Relaxed surfaces of Sc2SeBSi (P63/mmc)

Miller indices refer to the conventional cell with roughly a = 3.5 Å, c = 14.5 Å. A slab's termination, or an adsorbate's site, needn't be the most stable one. Unless it was free, the lattice is the bulk crystal's, which may come from another functional.

A (11-21) slab (24 B, 48 Sc, 24 Se and 24 Si atoms), relaxed in r2SCAN:
120
Lattice="6.1455 0 0 0 29.2062 0 0 0 25.4654" pbc="T T F"
Se 0.114 29.156 7.341
Sc 5.087 16.782 7.691
Si 1.041 18.392 7.714
Sc 1.894 1.771 7.848
Si 4.113 3.528 7.847
Se 0.006 7.147 8.009
B 3.064 18.149 7.994
Se 3.05 21.947 8.05
Sc 4.923 20.029 8.145
B 0.004 3.505 8.182
Sc 1.853 5.175 8.171
Sc 4.304 9.028 8.566
Si 2.055 10.742 8.566
Se 6.064 14.502 8.637
Sc 1.212 23.856 8.642
Si 5.084 25.49 8.763
B 0.013 10.726 8.9
Sc 4.271 12.363 8.921
Sc 1.075 27.313 9.026
B 3.057 25.472 9.064
Se 3.102 29.026 9.239
Sc 1.958 16.35 9.331
Sc 5.175 1.462 9.379
B 6.121 18.076 9.554
B 3.084 3.363 9.704
Si 4.058 18.122 9.704
Sc 2.049 19.927 9.728
Si 1.025 3.306 9.846
Sc 5.144 5.201 9.77
Se 3.07 6.952 9.895
Se 6.141 21.708 9.909
Sc 1.005 8.709 10.112
Sc 4.052 23.435 10.255
B 3.076 10.545 10.412
Sc 1.01 12.373 10.525
Si 5.137 10.507 10.569
Se 3.08 14.176 10.599
B 6.11 25.231 10.603
Si 2.019 25.269 10.714
Sc 4.081 27.034 10.865
Sc 5.138 16.005 11.011
Se 0.033 28.751 11.095
Sc 2.105 1.313 11.322
Si 1.007 17.867 11.322
Si 4.132 3.147 11.436
B 3.049 17.759 11.399
B 0.026 3.147 11.586
Sc 5.141 19.67 11.604
Sc 2.09 4.981 11.689
Se 0.001 6.752 11.807
Se 3.057 21.396 11.82
Sc 4.055 8.511 12.024
Sc 0.989 23.15 12.106
Si 2.024 10.347 12.157
B 6.129 10.342 12.306
Sc 4.049 12.179 12.393
B 3.066 24.971 12.422
Si 5.106 24.958 12.353
Se 6.13 13.966 12.511
Sc 2.076 15.736 12.733
Sc 0.997 26.781 12.733
B 0.006 17.545 13.044
Se 3.088 28.55 12.954
Sc 5.169 1.131 13.073
Si 4.112 17.558 13.112
B 3.089 2.967 13.159
Si 1.049 2.963 13.308
Sc 5.163 4.799 13.441
Sc 2.084 19.366 13.36
Se 0.016 21.12 13.646
Se 3.071 6.558 13.659
Sc 0.982 8.329 13.776
B 3.047 10.163 13.88
Sc 4.077 22.846 13.862
Si 5.086 10.163 14.029
Sc 0.968 11.997 14.143
Si 2.066 24.649 14.144
B 0.024 24.757 14.066
Se 3.04 13.765 14.371
Sc 4.081 26.511 14.454
Sc 5.137 15.482 14.6
Si 1.054 17.247 14.751
Sc 2.063 0.937 14.941
Si 4.081 2.803 14.896
B 3.108 17.285 14.863
Se 6.139 28.34 14.866
B 6.142 2.765 15.053
Sc 5.167 19.081 15.21
Sc 2.068 4.601 15.353
Se 0.003 6.358 15.57
Si 2.048 10.004 15.619
Se 3.077 20.809 15.556
Sc 4.075 8.109 15.695
Sc 1.024 22.589 15.738
B 6.135 9.947 15.761
Si 5.16 24.394 15.761
B 3.097 24.44 15.911
Sc 4.043 11.848 16.087
Sc 1.115 26.166 16.134
Se 6.116 13.49 16.227
Sc 1.998 15.203 16.44
B 0.016 17.044 16.401
Sc 4.947 0.947 16.544
B 3.06 2.584 16.566
Si 4.135 17.026 16.703
Sc 1.86 18.66 16.823
Se 3.154 28.014 16.828
Si 1.018 2.568 16.899
Sc 4.914 4.282 16.899
Sc 1.219 8.135 17.294
B 3.069 9.805 17.284
Sc 4.295 22.487 17.321
Se 0.023 20.57 17.416
Se 3.067 6.163 17.456
B 0.009 24.367 17.471
Si 5.105 9.782 17.618
Sc 1.179 11.539 17.617
Si 2.031 24.125 17.751
Sc 4.131 25.734 17.774
Se 2.958 13.361 18.125
